Relaxed structures: Pmn21 Te2SO7(010) on P4/nmm ThOTe(001)

2 cells of Te2SO7(010) on 5 of ThOTe(001), with [001] along [120]; the film is strained by +4.7% and +0.4% in the plane and −3.3% along its normal. The learned potential PET-MAD placed the film on the substrate, for up to three pairs of terminations. DFT then relaxed up to 6 Å on each side of the interface, with the rest of the substrate held and the rest of the film rigid, and the same atoms of each slab alone.

The interface (114 O, 12 S, 54 Te and 30 Th atoms), relaxed in r2SCAN+rVV10:
210
Lattice="4.1307 8.2614 0 -8.2614 4.1307 0 0 0 60.48" pbc="T T F"
Te -6.199 4.131 7.843
Te -2.068 4.131 7.843
Te 2.063 4.131 7.843
Te -2.068 8.262 7.843
Te 2.063 8.262 7.843
Th -0.004 2.065 9.394
Th -4.135 6.196 9.394
Th -0.004 6.196 9.394
Th -4.135 10.326 9.394
Th -0.004 10.326 9.394
O 0 -0.001 10.635
O -2.066 2.066 10.637
O -4.131 4.13 10.635
O 0 4.13 10.635
O -6.197 6.196 10.637
O -2.066 6.196 10.637
O 2.065 6.196 10.637
O -4.131 8.261 10.635
O 0 8.261 10.635
O -2.066 10.327 10.637
Th -6.199 4.132 11.904
Th -2.068 4.132 11.904
Th 2.063 4.132 11.904
Th -2.068 8.262 11.904
Th 2.063 8.262 11.904
Te -4.131 2.065 13.372
Te 0 2.065 13.372
Te -4.131 6.196 13.372
Te 0 6.196 13.372
Te -4.131 10.327 13.372
Te -6.196 4.131 15.5
Te -2.065 4.131 15.5
Te 2.065 4.131 15.5
Te -2.065 8.261 15.5
Te 2.065 8.261 15.5
Th -4.131 2.065 16.988
Th 0 2.065 16.988
Th -4.131 6.196 16.988
Th 0 6.196 16.988
Th -4.131 10.327 16.988
O 0 0 18.269
O -2.065 2.065 18.269
O -4.131 4.131 18.269
O 0 4.131 18.269
O -6.196 6.196 18.269
O -2.065 6.196 18.269
O 2.065 6.196 18.269
O -4.131 8.261 18.269
O 0 8.261 18.269
O -2.065 10.327 18.269
Th -6.196 4.131 19.55
Th -2.065 4.131 19.55
Th 2.065 4.131 19.55
Th -2.065 8.261 19.55
Th 2.065 8.261 19.55
Te -4.131 2.065 21.038
Te 0 2.065 21.038
Te -4.131 6.196 21.038
Te 0 6.196 21.038
Te -4.131 10.327 21.038
Te -6.196 4.131 23.166
Te -2.065 4.131 23.166
Te 2.065 4.131 23.166
Te -2.065 8.261 23.166
Te 2.065 8.261 23.166
Th -4.142 6.205 24.642
Th 0.002 10.323 24.621
Th 0.006 2.069 24.668
Th 0.007 6.184 24.657
Th -4.141 10.32 24.663
O -2.082 2.061 25.914
O -4.133 4.128 25.923
O 0.009 4.134 25.935
O -6.186 6.205 25.943
O -2.082 6.19 25.906
O 2.06 6.183 25.948
O -4.15 8.244 25.932
O 0.007 8.268 25.911
O 4.128 8.254 25.909
O -2.045 10.327 25.901
Th -6.186 4.126 27.169
Th -2.076 4.128 27.167
Th -2.068 8.261 27.155
Th 2.055 8.258 27.183
Th 2.063 4.129 27.279
Te -0.032 2.04 28.696
Te -0.068 6.251 28.73
Te -4.059 10.302 28.705
Te -4.127 2.065 28.799
Te -4.114 6.159 28.803
O 1.792 4.136 30.299
O 2.956 7.995 30.905
S 1.863 4.515 31.674
S -0.593 0.392 32.021
O -7.362 4.627 32.006
O 1.092 5.775 31.96
O -4.954 8.909 32.034
O -1.141 1.793 32.136
O 1.33 3.488 32.615
O 3.216 7.93 33.319
Te -6.175 5.501 33.731
Te 1.052 7.062 33.748
Te -1.004 3.076 33.824
Te -4.094 9.703 33.825
O -4.133 7.863 34.334
O -2.445 1.941 34.369
O -6.339 3.714 34.363
O -0.307 5.854 34.386
O 0.405 1.931 34.504
O 2.368 5.838 34.487
O -5.409 5.862 35.564
O -2.709 5.95 35.592
O 0.927 7.903 35.586
O -0.702 10.092 35.593
O -1.145 3.732 35.73
O -3.434 10.016 35.718
Te -4.128 7.119 36.201
Te 1.099 9.691 36.206
Te -0.929 5.54 36.265
Te -2.105 11.264 36.26
O 1.476 4.151 37.114
O 3.549 8.281 37.112
O -3.923 3.644 37.302
O -1.857 7.775 37.302
O -1.966 4.756 38.132
O -4.135 5.893 38.116
O 0.099 8.887 38.132
O -2.07 10.024 38.116
S -3.437 4.581 38.327
S -1.371 8.712 38.327
S -0.338 0.457 38.478
S 1.728 4.588 38.478
O -1.042 1.766 38.691
O -7.129 4.776 38.668
O 1.023 5.896 38.691
O -5.063 8.906 38.668
O 1.245 3.641 39.494
O 3.31 7.772 39.494
O -3.698 4.13 39.677
O -1.633 8.261 39.677
Te -1.038 3.015 40.548
Te 1.027 7.146 40.548
Te -6.104 5.518 40.574
Te -4.039 9.648 40.574
O -2.407 1.751 41.08
O -6.412 3.709 41.098
O -0.342 5.881 41.08
O -4.347 7.84 41.098
O 0.351 1.833 41.191
O 2.416 5.964 41.191
O -2.752 5.956 42.324
O -0.687 10.087 42.324
O -1.243 3.71 42.412
O -5.504 5.871 42.432
O 0.822 7.841 42.412
O -3.439 10.002 42.432
Te -0.941 5.52 42.936
Te 1.124 9.651 42.936
Te -4.141 7.142 42.961
Te -2.075 11.273 42.961
O 1.467 4.14 43.832
O 3.532 8.271 43.832
O -3.923 3.644 44.006
O -1.857 7.775 44.006
O -1.966 4.756 44.836
O -4.135 5.893 44.82
O 0.099 8.887 44.836
O -2.07 10.024 44.82
S -3.437 4.581 45.031
S -1.371 8.712 45.031
S -0.338 0.457 45.183
S 1.728 4.588 45.183
O -1.042 1.766 45.395
O -7.129 4.776 45.372
O 1.023 5.896 45.395
O -5.063 8.906 45.372
O 1.245 3.641 46.198
O 3.31 7.772 46.198
O -3.698 4.13 46.382
O -1.633 8.261 46.382
Te -1.065 2.992 47.279
Te -6.115 5.516 47.276
Te 1 7.123 47.279
Te -4.05 9.646 47.276
O -6.327 3.712 47.846
O -4.261 7.843 47.846
O -2.384 1.744 47.856
O 0.349 1.805 47.915
O -0.319 5.874 47.856
O 2.414 5.936 47.915
O -2.758 5.917 49.027
O -0.692 10.048 49.027
O -1.11 3.704 49.178
O -5.506 5.897 49.162
O 0.955 7.835 49.178
O -3.441 10.028 49.162
Te -4.121 7.097 49.744
Te -2.056 11.228 49.744
Te -0.994 5.53 49.751
Te 1.071 9.661 49.751
O -3.917 3.618 50.609
O -1.852 7.749 50.609
O -1.992 4.743 51.514
O -4.169 5.835 51.511
O 0.073 8.874 51.514
O -2.103 9.966 51.511
S -3.471 4.511 51.732
S -1.405 8.641 51.732
O -3.731 3.997 53.026
O -1.666 8.127 53.026

The strained slab of Pmn21 Te2SO7(010) alone (84 O, 12 S and 24 Te atoms), relaxed in r2SCAN+rVV10:
120
Lattice="4.1307 8.2614 0 -8.2614 4.1307 0 0 0 35.84" pbc="T T F"
O 1.154 3.765 6.678
O 3.216 7.896 6.678
S 1.424 4.296 7.961
S 3.486 8.428 7.961
O -1.339 1.492 8.182
O -7.43 4.536 8.176
O 0.729 5.621 8.182
O -5.361 8.665 8.175
O 0.979 3.407 9.098
O 3.044 7.538 9.098
Te -1.287 2.755 9.941
Te -6.435 5.326 9.939
Te 0.779 6.884 9.943
Te -4.367 9.457 9.938
O -2.668 1.565 10.524
O -6.547 3.507 10.511
O -0.604 5.694 10.525
O -4.48 7.638 10.51
O 0.076 1.591 10.665
O 2.144 5.72 10.665
O -1.438 3.517 11.821
O -5.739 5.667 11.815
O -3.011 5.739 11.75
O 0.628 7.644 11.823
O -3.673 9.801 11.815
O -0.948 9.873 11.754
Te -1.226 5.313 12.396
Te -4.424 6.913 12.394
Te 0.838 9.442 12.395
Te -2.36 11.047 12.396
O 1.21 3.94 13.277
O 3.273 8.072 13.277
O -4.192 3.433 13.467
O -2.127 7.564 13.467
O -2.235 4.545 14.297
O -4.404 5.682 14.281
O -0.17 8.676 14.297
O -2.339 9.813 14.281
S -3.706 4.37 14.492
S -1.641 8.501 14.492
S 1.458 4.378 14.644
S 3.524 8.508 14.644
O -7.398 4.565 14.833
O -5.333 8.695 14.833
O -1.311 1.555 14.856
O 0.754 5.686 14.856
O 0.975 3.43 15.66
O 3.041 7.561 15.66
O -3.967 3.919 15.843
O -1.902 8.05 15.843
Te -1.308 2.805 16.714
Te -6.374 5.307 16.74
Te 0.757 6.935 16.714
Te -4.308 9.438 16.74
O -2.676 1.54 17.246
O -0.611 5.671 17.246
O -6.682 3.498 17.264
O -4.616 7.629 17.264
O 0.081 1.623 17.356
O 2.147 5.753 17.356
O -3.022 5.745 18.49
O -0.956 9.876 18.49
O -1.513 3.5 18.578
O -5.774 5.66 18.598
O 0.553 7.63 18.578
O -3.708 9.791 18.598
Te -1.21 5.309 19.102
Te -4.41 6.931 19.126
Te 0.855 9.44 19.102
Te -2.345 11.062 19.126
O 1.197 3.929 19.998
O 3.263 8.06 19.998
O -4.192 3.433 20.172
O -2.127 7.564 20.172
O -2.235 4.545 21.002
O -4.404 5.682 20.986
O -0.17 8.676 21.002
O -2.339 9.813 20.986
S -3.706 4.37 21.197
S -1.641 8.501 21.197
S 1.458 4.378 21.348
S 3.524 8.508 21.348
O -7.398 4.565 21.538
O -5.333 8.695 21.538
O -1.311 1.555 21.561
O 0.754 5.686 21.561
O 0.975 3.43 22.364
O 3.041 7.561 22.364
O -3.967 3.919 22.547
O -1.902 8.05 22.547
Te -1.335 2.781 23.445
Te -6.385 5.305 23.442
Te 0.731 6.912 23.445
Te -4.319 9.436 23.442
O -2.654 1.533 24.021
O -6.596 3.502 24.012
O -0.588 5.664 24.021
O -4.531 7.632 24.012
O 0.079 1.595 24.081
O 2.145 5.725 24.081
O -3.027 5.706 25.192
O -0.962 9.837 25.192
O -1.379 3.494 25.344
O -5.776 5.687 25.327
O 0.686 7.624 25.344
O -3.71 9.818 25.327
Te -1.263 5.32 25.917
Te -4.391 6.886 25.909
Te 0.802 9.45 25.917
Te -2.326 11.017 25.909
O -4.186 3.408 26.774
O -2.121 7.538 26.774
O -2.262 4.532 27.68
O -4.438 5.624 27.677
O -0.197 8.663 27.68
O -2.373 9.755 27.677
S -3.74 4.3 27.898
S -1.675 8.431 27.898
O -4 3.786 29.192
O -1.935 7.917 29.192
